Relaxed crystal structures

MoReC (Pna21), relaxed in r2SCAN:
{"group": "Pna2_1", "cell": {"a": 5.107, "b": 5.955, "c": 4.763}, "sites": [["Mo", "4a", 0.0795, 0.8711, 0.246], ["Re", "4a", 0.9139, 0.6357, 0.7666], ["C", "4a", 0.2589, 0.1242, 0.0067]]}

Ta4CuC3 (P63/mmc), relaxed in r2SCAN:
{"group": "P6_3/mmc", "cell": {"a": 3.123, "c": 23.586}, "sites": [["Ta", "4f", "1/3", "2/3", 0.0565], ["Ta", "4e", 0, 0, 0.1618], ["Cu", "2c", "1/3", "2/3", 0.25], ["C", "2a", 0, 0, 0], ["C", "4f", "2/3", "1/3", 0.1113]]}

Mo3TcC2 (Pc), relaxed in r2SCAN:
{"group": "Pn", "cell": {"a": 6.006, "b": 5.164, "c": 4.726, "beta": 89.59}, "sites": [["Tc", "2a", 0.123, 0.8293, 0.246], ["Mo", "2a", 0.3764, 0.328, 0.2495], ["Mo", "2a", 0.1217, 0.1693, 0.7569], ["Mo", "2a", 0.3805, 0.669, 0.7425], ["C", "2a", 0.3765, -0.0046, -0.0009], ["C", "2a", 0.1239, 0.5011, 0.4988]]}

Mo3C2 (P-3m1), relaxed in r2SCAN:
{"group": "P-3m1", "cell": {"a": 3.025, "c": 7.313}, "sites": [["Mo", "1a", 0, 0, 0], ["Mo", "2d", "1/3", "2/3", 0.6616], ["C", "2d", "1/3", "2/3", 0.1805]]}

Ta4PtC3 (P63/mmc), relaxed in PBEsol:
{"group": "P6_3/mmc", "cell": {"a": 3.111, "c": 23.811}, "sites": [["Ta", "4f", "1/3", "2/3", 0.0556], ["Ta", "4e", 0, 0, 0.1595], ["Pt", "2c", "1/3", "2/3", 0.25], ["C", "2a", 0, 0, 0], ["C", "4f", "2/3", "1/3", 0.1095]]}

V3PtC2 (P63/mmc), relaxed in r2SCAN:
{"group": "P6_3/mmc", "cell": {"a": 2.922, "c": 17.618}, "sites": [["V", "2a", 0, 0, 0], ["V", "4f", "1/3", "2/3", 0.1283], ["Pt", "2b", 0, 0, 0.25], ["C", "4f", "2/3", "1/3", 0.0704]]}

Ta5AuC4 (P63/mmc), relaxed in PBEsol:
{"group": "P6_3/mmc", "cell": {"a": 3.135, "c": 29.091}, "sites": [["Ta", "2a", 0, 0, 0], ["Ta", "4f", "1/3", "2/3", 0.0888], ["Ta", "4f", "2/3", "1/3", 0.1726], ["Au", "2c", "1/3", "2/3", 0.25], ["C", "4f", "2/3", "1/3", 0.0439], ["C", "4e", 0, 0, 0.1335]]}

Ta5AuC4 (P63/mmc), relaxed in r2SCAN:
{"group": "P6_3/mmc", "cell": {"a": 3.157, "c": 29.167}, "sites": [["Ta", "2a", 0, 0, 0], ["Ta", "4f", "1/3", "2/3", 0.0888], ["Ta", "4f", "2/3", "1/3", 0.1726], ["Au", "2c", "1/3", "2/3", 0.25], ["C", "4f", "2/3", "1/3", 0.0437], ["C", "4e", 0, 0, 0.1337]]}

Ta5AuC4 (R-3m), relaxed in r2SCAN:
{"group": "R-3m", "cell": {"a": 3.148, "c": 43.996}, "sites": [["Ta", "3a", 0, 0, 0], ["Ta", "6c", 0, 0, 0.3925], ["Ta", "6c", 0, 0, 0.2184], ["Au", "3b", 0, 0, 0.5], ["C", "6c", 0, 0, 0.3041], ["C", "6c", 0, 0, 0.0888]]}

Ta5PtC4 (P63/mmc), relaxed in PBEsol:
{"group": "P6_3/mmc", "cell": {"a": 3.128, "c": 28.757}, "sites": [["Ta", "2a", 0, 0, 0], ["Ta", "4f", "1/3", "2/3", 0.0899], ["Ta", "4f", "2/3", "1/3", 0.1755], ["Pt", "2c", "1/3", "2/3", 0.25], ["C", "4f", "2/3", "1/3", 0.0443], ["C", "4e", 0, 0, 0.135]]}

Ti2W2PtC3 (P63/mmc), relaxed in PBEsol:
{"group": "P6_3/mmc", "cell": {"a": 2.977, "c": 23.803}, "sites": [["Ti", "4f", "1/3", "2/3", 0.0527], ["W", "4e", 0, 0, 0.1571], ["Pt", "2c", "1/3", "2/3", 0.25], ["C", "2a", 0, 0, 0], ["C", "4f", "2/3", "1/3", 0.1064]]}

Ta6AuC5 (P63/mmc), relaxed in r2SCAN:
{"group": "P6_3/mmc", "cell": {"a": 3.148, "c": 34.482}, "sites": [["Ta", "4f", "1/3", "2/3", 0.0367], ["Ta", "4e", 0, 0, 0.1132], ["Ta", "4f", "2/3", "1/3", 0.1844], ["Au", "2b", 0, 0, 0.25], ["C", "2a", 0, 0, 0], ["C", "4f", "2/3", "1/3", 0.075], ["C", "4f", "1/3", "2/3", 0.1506]]}

Ta5SiC4 (P63/mmc), relaxed in PBEsol:
{"group": "P6_3/mmc", "cell": {"a": 3.136, "c": 28.093}, "sites": [["Ta", "2a", 0, 0, 0], ["Ta", "4f", "1/3", "2/3", 0.0918], ["Ta", "4f", "2/3", "1/3", 0.1803], ["Si", "2c", "1/3", "2/3", 0.25], ["C", "4f", "2/3", "1/3", 0.046], ["C", "4e", 0, 0, 0.1376]]}

Ta11Au2C9 (R-3m), relaxed in r2SCAN:
{"group": "R-3m", "cell": {"a": 3.149, "c": 95.623}, "sites": [["Ta", "3a", 0, 0, 0], ["Ta", "6c", 0, 0, 0.3605], ["Ta", "6c", 0, 0, 0.2805], ["Ta", "6c", 0, 0, 0.2332], ["Ta", "6c", 0, 0, 0.4592], ["Ta", "6c", 0, 0, 0.1534], ["Au", "6c", 0, 0, 0.4098], ["C", "6c", 0, 0, 0.3199], ["C", "6c", 0, 0, 0.0409], ["C", "6c", 0, 0, 0.1123], ["C", "6c", 0, 0, 0.1937], ["C", "3b", 0, 0, 0.5]]}

Ta6PdC5 (P63/mmc), relaxed in r2SCAN:
{"group": "P6_3/mmc", "cell": {"a": 3.137, "c": 34.227}, "sites": [["Ta", "4f", "1/3", "2/3", 0.037], ["Ta", "4e", 0, 0, 0.1143], ["Ta", "4f", "2/3", "1/3", 0.1867], ["Pd", "2b", 0, 0, 0.25], ["C", "2a", 0, 0, 0], ["C", "4f", "2/3", "1/3", 0.0758], ["C", "4f", "1/3", "2/3", 0.1521]]}

Mo3TcC2 (P21), relaxed in r2SCAN:
{"group": "P2_1", "cell": {"a": 6.005, "b": 4.724, "c": 5.167, "beta": 90.79}, "sites": [["Tc", "2a", 0.6277, 0.757, 0.9137], ["Mo", "2a", 0.8682, 0.76, 0.4225], ["Mo", "2a", 0.8711, 0.2514, 0.081], ["Mo", "2a", 0.6275, 0.2441, 0.5783], ["C", "2a", 0.1284, 0.0037, 0.2514], ["C", "2a", 0.3769, 0.0037, 0.757]]}

Ta11Au2C9 (R3m), relaxed in r2SCAN:
{"group": "R3m", "cell": {"a": 3.15, "c": 95.759}, "sites": [["Ta", "3a", 0, 0, 0], ["Ta", "3a", 0, 0, 0.3589], ["Ta", "3a", 0, 0, 0.7194], ["Ta", "3a", 0, 0, 0.0798], ["Ta", "3a", 0, 0, 0.4391], ["Ta", "3a", 0, 0, 0.1314], ["Ta", "3a", 0, 0, 0.4908], ["Ta", "3a", 0, 0, 0.8516], ["Ta", "3a", 0, 0, 0.2112], ["Ta", "3a", 0, 0, 0.5722], ["Ta", "3a", 0, 0, 0.9312], ["Au", "3a", 0, 0, 0.6206], ["Au", "3a", 0, 0, 0.3106], ["C", "3a", 0, 0, 0.6786], ["C", "3a", 0, 0, 0.0394], ["C", "3a", 0, 0, 0.3995], ["C", "3a", 0, 0, 0.7601], ["C", "3a", 0, 0, 0.8106], ["C", "3a", 0, 0, 0.171], ["C", "3a", 0, 0, 0.5315], ["C", "3a", 0, 0, 0.8917], ["C", "3a", 0, 0, 0.2523]]}
